Relaxed surfaces of Nb3Te (Pm-3n)

Miller indices refer to the conventional cell with roughly a = 5.3 Å. A slab's termination, or an adsorbate's site, needn't be the most stable one. Unless it was free, the lattice is the bulk crystal's, which may come from another functional.

A (221) slab (72 Nb and 24 Te atoms), relaxed in r2SCAN:
96
Lattice="11.7823 0 0 -4.7129 14.1387 0 0 0 25.3184" pbc="T T F"
Te 2.377 8.675 7.355
Nb -0.492 8.367 7.62
Nb 1.933 1.335 7.657
Nb -1.328 5.643 8.099
Nb -3.653 12.72 8.096
Te 5.934 5.923 8.166
Te 3.547 13.03 8.193
Nb 10.961 0.731 8.33
Nb 3.456 4.292 8.42
Nb 8.539 7.799 8.357
Nb 1.09 11.31 8.393
Nb 1.062 6.272 8.797
Nb -1.29 13.307 8.843
Te 9.344 3.1 9
Te 6.986 10.203 9.016
Nb 0.665 3.076 9.097
Nb -1.714 10.159 9.113
Nb 6.398 3.039 9.235
Nb 4.088 10.086 9.209
Nb 3.481 7.011 9.628
Nb 1.111 14.076 9.662
Nb 3.563 2.208 9.887
Nb 8.253 5.758 10.008
Nb 1.164 9.268 9.974
Nb 5.907 12.824 10.007
Te 1.216 0.427 10.233
Te -1.16 7.491 10.227
Nb 8.188 0.793 10.446
Nb 5.844 7.864 10.449
Nb 5.333 4.696 10.845
Nb 2.972 11.757 10.833
Nb -0.624 4.693 10.859
Te 2.312 4.679 10.947
Te -0.035 11.748 10.942
Nb -2.977 11.768 10.883
Nb 10.564 1.597 11.299
Nb 8.202 8.662 11.315
Nb 3.594 0.207 11.774
Te 5.901 1.978 11.789
Nb 8.276 3.749 11.758
Nb 1.236 7.262 11.774
Te 3.551 9.048 11.773
Nb 5.929 10.825 11.77
Nb 1.154 2.366 12.262
Nb -1.201 9.438 12.265
Nb 4.147 6.298 12.599
Nb 1.778 13.37 12.597
Nb -1.778 6.267 12.722
Te 7.072 6.281 12.668
Nb -4.147 13.339 12.719
Te 4.71 13.356 12.65
Nb 3.559 3.133 13.056
Nb 1.201 10.199 13.054
Te 10.594 3.52 13.529
Nb 1.118 5.292 13.544
Nb 5.854 8.812 13.549
Te 8.232 10.589 13.545
Nb -1.236 12.375 13.545
Nb 8.219 1.75 13.56
Nb 5.931 3.901 14.02
Nb 3.581 10.975 14.004
Te 2.401 0.819 14.371
Te 0.035 7.889 14.376
Nb 2.977 7.869 14.435
Nb 5.337 0.805 14.46
Nb 11.162 0.802 14.474
Nb 8.81 7.88 14.485
Nb 8.307 4.705 14.873
Nb 5.938 11.773 14.869
Te 3.497 5.071 15.086
Te 1.16 12.146 15.091
Nb 5.875 6.813 15.312
Nb -1.164 10.369 15.344
Nb 3.53 13.879 15.311
Nb 1.15 3.29 15.431
Nb -1.111 5.561 15.657
Nb -3.481 12.626 15.691
Nb 10.097 2.46 16.083
Nb 7.694 9.551 16.109
Nb 4.048 2.422 16.221
Nb 1.714 9.478 16.206
Te 7.151 2.398 16.318
Te 4.796 9.434 16.302
Nb 1.29 6.33 16.475
Nb -1.062 13.365 16.521
Nb 1.257 1.207 16.898
Nb -1.09 8.327 16.925
Nb 5.534 4.767 16.988
Nb 3.243 11.838 16.962
Te 8.235 6.607 17.126
Nb 3.653 6.917 17.222
Te 5.848 13.714 17.152
Nb 1.328 13.994 17.219
Nb 2.78 4.163 17.662
Nb 0.492 11.27 17.698
Te -2.377 10.962 17.964
